Relaxed structures from a DFT study of Ti(HN(CH3)2)(N(CH3)2)2Cp(NH) adsorbed on N/Ti-terminated TiN(100)

They can include metastable forms and reference structures, such as a clean host or a free molecule. Learned potentials proposed many of the starting structures, and made any amorphous part.

A slab (C11H25N64Ti61), relaxed in rev-vdW-DF2 with the first 60 atoms held:
161
Lattice="12.3329 0 0 -5.8037 10.882 0 0 0 27.5" pbc="T T F"
N 0.01 0 6
Ti 7.627 0.363 6
N 2.912 0.726 6
Ti 10.529 1.088 6
N 5.814 1.451 6
Ti 1.098 1.814 6
N 8.716 2.176 6
Ti 4 2.539 6
N -0.715 2.902 6
Ti 6.902 3.265 6
N 2.186 3.627 6
Ti 9.804 3.99 6
N 5.088 4.353 6
Ti 0.373 4.715 6
N 7.99 5.078 6
Ti 3.275 5.441 6
N -1.441 5.804 6
Ti 6.177 6.167 6
N 1.461 6.529 6
Ti -3.255 6.892 6
N 4.363 7.255 6
Ti -0.353 7.617 6
N 7.265 7.98 6
Ti 2.549 8.343 6
N -2.166 8.706 6
Ti 5.451 9.068 6
N 0.736 9.431 6
Ti -3.98 9.794 6
N 3.637 10.156 6
Ti -1.078 10.519 6
Ti 0.01 0 8.115
N 7.627 0.363 8.115
Ti 2.912 0.726 8.115
N 10.529 1.088 8.115
Ti 5.814 1.451 8.115
N 1.098 1.814 8.115
Ti 8.716 2.176 8.115
N 4 2.539 8.115
Ti -0.715 2.902 8.115
N 6.902 3.265 8.115
Ti 2.186 3.627 8.115
N 9.804 3.99 8.115
Ti 5.088 4.353 8.115
N 0.373 4.715 8.115
Ti 7.99 5.078 8.115
N 3.275 5.441 8.115
Ti -1.441 5.804 8.115
N 6.177 6.167 8.115
Ti 1.461 6.529 8.115
N -3.255 6.892 8.115
Ti 4.363 7.255 8.115
N -0.353 7.617 8.115
Ti 7.265 7.98 8.115
N 2.549 8.343 8.115
Ti -2.166 8.706 8.115
N 5.451 9.068 8.115
Ti 0.736 9.431 8.115
N -3.98 9.794 8.115
Ti 3.637 10.156 8.115
N -1.078 10.519 8.115
Ti 7.644 0.327 10.222
N 2.918 0.726 10.245
Ti 10.514 1.057 10.234
N 5.818 1.45 10.246
Ti 1.093 1.816 10.219
N 8.715 2.169 10.243
Ti 3.994 2.548 10.222
N -0.716 2.901 10.248
Ti 6.904 3.265 10.225
N 2.186 3.634 10.244
Ti 9.807 3.986 10.216
N 5.083 4.354 10.246
Ti 0.391 4.742 10.229
N 7.992 5.077 10.236
Ti 3.263 5.47 10.235
N -1.434 5.806 10.238
Ti 6.164 6.166 10.214
Ti -3.247 6.886 10.216
Ti -0.316 7.623 10.216
N 7.262 7.983 10.235
N -2.163 8.706 10.241
Ti 5.413 9.065 10.239
Ti -3.985 9.804 10.213
Ti -1.051 10.507 10.226
N -5.8 10.878 10.243
N 1.467 6.539 10.262
N 4.351 7.259 10.277
N 0.741 9.429 10.255
N 3.631 10.144 10.27
Ti 2.539 8.347 10.433
Ti 0.022 0.003 12.237
Ti 2.913 0.727 12.234
Ti 5.809 1.465 12.229
Ti 8.716 2.196 12.236
Ti -0.714 2.901 12.231
Ti 2.189 3.619 12.241
Ti 7.994 5.08 12.225
Ti -1.461 5.794 12.231
Ti 7.296 7.987 12.214
Ti -2.175 8.706 12.222
N 7.625 0.393 12.317
Ti 5.091 4.34 12.255
N 6.211 6.157 12.305
N -0.384 7.607 12.305
N 10.539 1.104 12.369
N 1.097 1.814 12.39
N 3.998 2.538 12.39
N 6.906 3.266 12.395
N 9.806 3.989 12.389
N 0.357 4.697 12.353
N 3.278 5.42 12.353
Ti 1.433 6.509 12.413
N -3.251 6.894 12.388
Ti 4.418 7.196 12.357
N 5.477 9.064 12.369
N -3.977 9.796 12.386
Ti 3.65 10.179 12.433
N -1.105 10.537 12.371
Ti 0.698 9.454 12.458
N 2.552 8.333 12.563
H 5.641 7.534 14.286
N 0.772 9.405 14.441
H 6.061 4.873 14.603
N 1.271 6.488 14.622
Ti 2.326 8.425 14.597
H 1.331 4.364 14.747
H -0.659 5.581 14.712
N 3.605 10.268 14.662
H 7.686 0.616 14.809
H 9.254 1.511 14.831
H 2.935 5.183 14.839
H -0.641 7.388 14.784
H 11.274 0.397 14.854
C 5.05 6.861 14.912
H 5.583 9.492 14.892
C 1.883 5.257 15.128
C -0.114 6.479 15.095
H 0.126 9.861 15.087
C 8.722 0.585 15.16
C 5.393 5.506 15.191
C 4.971 10.346 15.199
C 4.275 7.338 16.013
H 1.829 5.2 16.232
H -0.164 6.387 16.2
H 4.133 8.392 16.232
H 8.724 0.623 16.268
H 4.974 10.391 16.308
C 4.838 5.162 16.437
H -0.384 8.555 16.734
H 4.903 4.184 16.914
C 4.161 6.284 16.95
N 1.704 8.577 17.114
H 1.738 7.555 17.21
H 0.283 10.121 17.271
C 0.335 9.03 17.408
H 3.645 6.322 17.91
H 3.618 8.747 18.041
H 2.656 10.247 17.977
C 2.608 9.159 18.125
H 0.047 8.808 18.453
H 2.242 8.973 19.152

A slab (C11H25N64Ti61), relaxed in rev-vdW-DF2 with the first 60 atoms held:
161
Lattice="12.3329 0 0 -5.8037 10.882 0 0 0 27.5" pbc="T T F"
N 0.01 0 6
Ti 7.627 0.363 6
N 2.912 0.726 6
Ti 10.529 1.088 6
N 5.814 1.451 6
Ti 1.098 1.814 6
N 8.716 2.176 6
Ti 4 2.539 6
N -0.715 2.902 6
Ti 6.902 3.265 6
N 2.186 3.627 6
Ti 9.804 3.99 6
N 5.088 4.353 6
Ti 0.373 4.715 6
N 7.99 5.078 6
Ti 3.275 5.441 6
N -1.441 5.804 6
Ti 6.177 6.167 6
N 1.461 6.529 6
Ti -3.255 6.892 6
N 4.363 7.255 6
Ti -0.353 7.617 6
N 7.265 7.98 6
Ti 2.549 8.343 6
N -2.166 8.706 6
Ti 5.451 9.068 6
N 0.736 9.431 6
Ti -3.98 9.794 6
N 3.637 10.156 6
Ti -1.078 10.519 6
Ti 0.01 0 8.115
N 7.627 0.363 8.115
Ti 2.912 0.726 8.115
N 10.529 1.088 8.115
Ti 5.814 1.451 8.115
N 1.098 1.814 8.115
Ti 8.716 2.176 8.115
N 4 2.539 8.115
Ti -0.715 2.902 8.115
N 6.902 3.265 8.115
Ti 2.186 3.627 8.115
N 9.804 3.99 8.115
Ti 5.088 4.353 8.115
N 0.373 4.715 8.115
Ti 7.99 5.078 8.115
N 3.275 5.441 8.115
Ti -1.441 5.804 8.115
N 6.177 6.167 8.115
Ti 1.461 6.529 8.115
N -3.255 6.892 8.115
Ti 4.363 7.255 8.115
N -0.353 7.617 8.115
Ti 7.265 7.98 8.115
N 2.549 8.343 8.115
Ti -2.166 8.706 8.115
N 5.451 9.068 8.115
Ti 0.736 9.431 8.115
N -3.98 9.794 8.115
Ti 3.637 10.156 8.115
N -1.078 10.519 8.115
Ti 7.627 0.367 10.22
N 2.91 0.72 10.246
Ti 10.522 1.089 10.219
N 5.812 1.448 10.248
Ti 1.097 1.812 10.22
N 8.717 2.186 10.249
Ti 4.004 2.538 10.218
N -0.718 2.904 10.246
Ti 6.908 3.273 10.228
N 2.186 3.627 10.241
Ti 9.807 4.015 10.248
N 5.091 4.353 10.245
Ti 0.363 4.726 10.224
N 7.995 5.087 10.25
Ti 3.277 5.44 10.226
Ti 6.186 6.171 10.213
N 1.458 6.532 10.239
Ti -3.232 6.904 10.248
N 4.362 7.253 10.246
Ti -0.382 7.611 10.242
N 7.268 7.976 10.243
Ti 2.546 8.341 10.228
Ti 5.455 9.063 10.228
N 0.732 9.428 10.249
Ti -3.966 9.768 10.239
N 3.635 10.155 10.246
Ti -1.092 10.498 10.228
N -5.791 10.877 10.249
N -1.439 5.804 10.265
N -2.167 8.705 10.262
Ti 0.007 0.001 12.237
Ti 2.908 0.728 12.235
Ti 5.814 1.46 12.237
Ti 8.716 2.179 12.241
Ti -0.718 2.896 12.236
Ti 2.193 3.62 12.228
Ti 5.086 4.356 12.244
Ti 1.473 6.53 12.236
Ti 4.364 7.25 12.246
Ti 0.737 9.436 12.239
Ti 3.635 10.153 12.239
N 0.381 4.699 12.343
Ti 7.974 5.082 12.276
N 6.156 6.152 12.305
N -3.243 6.897 12.315
Ti 7.241 7.968 12.285
N 7.627 0.366 12.394
N 10.526 1.088 12.396
N 1.096 1.814 12.395
N 3.999 2.536 12.392
N 6.898 3.264 12.392
N 9.802 3.984 12.403
N 3.273 5.436 12.398
Ti -1.418 5.806 12.37
N -0.331 7.621 12.367
N 2.55 8.346 12.401
Ti -2.161 8.698 12.424
N 5.442 9.071 12.384
N -3.997 9.808 12.379
N -1.071 10.537 12.372
H 8.903 5.964 14.375
H 7.673 8.412 14.547
H 0.927 5.242 14.552
N -2.245 8.756 14.565
H 0.648 7.02 14.714
N -1.106 5.817 14.822
C 7.942 6.186 14.848
C 7.227 7.436 14.772
H -2.475 9.72 14.851
H -0.812 3.712 14.981
C 0.336 6.023 15.068
H 9.833 4.239 15.177
C -1.46 4.513 15.398
C 7.069 5.227 15.423
C 5.957 7.227 15.353
H 5.19 7.992 15.481
H 7.291 4.168 15.563
C 5.853 5.867 15.73
Ti -2.15 7.392 15.724
H -0.367 9.878 15.904
H 0.593 5.956 16.14
H 4.974 5.392 16.165
H -1.306 4.481 16.501
H 1.042 9.105 16.687
H 7.788 7.422 16.825
C -0.044 9.317 16.79
N -0.802 8.088 16.918
H -3.814 9.618 17.233
N -3.682 7.517 17.388
H -0.157 9.964 17.686
H 8.669 5.466 17.887
C -3.719 8.852 18.015
H -0.846 6.343 18.122
H 0.722 7.176 18.077
C -0.374 7.338 18.082
C 8.632 6.439 18.395
H -2.786 9.028 18.565
H -4.575 8.943 18.707
H 7.707 6.481 18.996
H -0.612 7.865 19.032
H -2.842 6.539 19.069

A slab (C11H25N64Ti61), relaxed in rev-vdW-DF2 with the first 60 atoms held:
161
Lattice="12.3329 0 0 -5.8037 10.882 0 0 0 27.5" pbc="T T F"
N 0.01 0 6
Ti 7.627 0.363 6
N 2.912 0.726 6
Ti 10.529 1.088 6
N 5.814 1.451 6
Ti 1.098 1.814 6
N 8.716 2.176 6
Ti 4 2.539 6
N -0.715 2.902 6
Ti 6.902 3.265 6
N 2.186 3.627 6
Ti 9.804 3.99 6
N 5.088 4.353 6
Ti 0.373 4.715 6
N 7.99 5.078 6
Ti 3.275 5.441 6
N -1.441 5.804 6
Ti 6.177 6.167 6
N 1.461 6.529 6
Ti -3.255 6.892 6
N 4.363 7.255 6
Ti -0.353 7.617 6
N 7.265 7.98 6
Ti 2.549 8.343 6
N -2.166 8.706 6
Ti 5.451 9.068 6
N 0.736 9.431 6
Ti -3.98 9.794 6
N 3.637 10.156 6
Ti -1.078 10.519 6
Ti 0.01 0 8.115
N 7.627 0.363 8.115
Ti 2.912 0.726 8.115
N 10.529 1.088 8.115
Ti 5.814 1.451 8.115
N 1.098 1.814 8.115
Ti 8.716 2.176 8.115
N 4 2.539 8.115
Ti -0.715 2.902 8.115
N 6.902 3.265 8.115
Ti 2.186 3.627 8.115
N 9.804 3.99 8.115
Ti 5.088 4.353 8.115
N 0.373 4.715 8.115
Ti 7.99 5.078 8.115
N 3.275 5.441 8.115
Ti -1.441 5.804 8.115
N 6.177 6.167 8.115
Ti 1.461 6.529 8.115
N -3.255 6.892 8.115
Ti 4.363 7.255 8.115
N -0.353 7.617 8.115
Ti 7.265 7.98 8.115
N 2.549 8.343 8.115
Ti -2.166 8.706 8.115
N 5.451 9.068 8.115
Ti 0.736 9.431 8.115
N -3.98 9.794 8.115
Ti 3.637 10.156 8.115
N -1.078 10.519 8.115
Ti 7.61 0.34 10.226
N 2.918 0.721 10.248
Ti 10.529 1.091 10.222
N 5.809 1.443 10.239
Ti 1.098 1.815 10.224
N 8.712 2.172 10.242
Ti 4.001 2.533 10.227
N -0.716 2.903 10.245
Ti 6.899 3.26 10.222
N 2.187 3.628 10.244
Ti 9.807 3.994 10.222
N 5.09 4.352 10.243
Ti 0.37 4.717 10.226
N 7.994 5.081 10.242
Ti 3.279 5.44 10.222
N -1.437 5.811 10.239
Ti 6.18 6.167 10.222
N 1.458 6.533 10.247
Ti -3.242 6.912 10.223
N 4.357 7.259 10.248
Ti -0.36 7.65 10.232
N 7.267 7.982 10.242
Ti 2.523 8.359 10.233
Ti 5.453 9.067 10.222
Ti -3.958 9.786 10.241
N 3.636 10.157 10.248
N -5.789 10.88 10.246
N -2.167 8.706 10.268
N 0.733 9.431 10.268
Ti -1.067 10.487 10.256
Ti 0.005 0.003 12.238
Ti 2.907 0.729 12.248
Ti 5.822 1.459 12.239
Ti 8.728 2.186 12.228
Ti -0.711 2.902 12.24
Ti 2.183 3.63 12.24
Ti 5.087 4.358 12.234
Ti 7.982 5.072 12.228
Ti -1.443 5.788 12.239
Ti 1.466 6.532 12.235
Ti 4.367 7.254 12.238
Ti 7.261 7.981 12.239
Ti 3.638 10.155 12.237
N -3.266 6.878 12.327
N -0.352 7.602 12.331
N 7.64 0.376 12.352
N 10.53 1.089 12.393
N 1.096 1.816 12.384
N 4.001 2.547 12.375
N 6.905 3.265 12.385
N 9.802 3.989 12.394
N 0.375 4.717 12.394
N 3.276 5.442 12.393
N 6.177 6.166 12.396
N 2.561 8.338 12.389
Ti -2.166 8.691 12.403
N 5.45 9.07 12.394
N -3.99 9.796 12.387
N -1.091 10.535 12.406
Ti 0.716 9.434 12.466
H -2.154 6.203 14.472
N 0.648 9.438 14.546
H 2.661 0.013 14.593
H 5.643 1.88 14.644
H 8.21 7.424 14.641
H -0.542 6.992 14.743
N -2.199 8.331 14.708
H 7.269 1.104 14.779
H 3.419 2.619 14.816
H 1.607 9.342 14.909
C -1.605 7.017 15.011
H -4.14 9.181 15.002
C -3.591 8.247 15.17
C 6.474 1.629 15.325
C 3.021 0.519 15.496
C 3.26 1.919 15.635
Ti -0.803 9.744 15.617
H 6.862 2.585 15.723
H -1.7 6.766 16.084
H 1.331 7.68 16.204
H -3.652 7.991 16.247
N 5.952 0.762 16.392
H 5.16 1.269 16.832
C -2.937 10.868 16.819
C 3.305 2.226 17.003
H 1.995 10.812 17.006
N -0.273 8.696 17.144
H -3.292 9.873 17.071
C 0.843 7.761 17.182
C 6.987 0.547 17.419
H 3.492 3.211 17.429
H 0.501 6.748 17.476
C 3.069 1.032 17.735
H 7.416 1.509 17.754
H 1.596 8.073 17.934
H 6.554 0.027 18.28
C -0.932 8.704 18.442
H -1.718 9.463 18.49
H -1.379 7.715 18.669
H 3.04 0.945 18.821
H -0.203 8.915 19.251
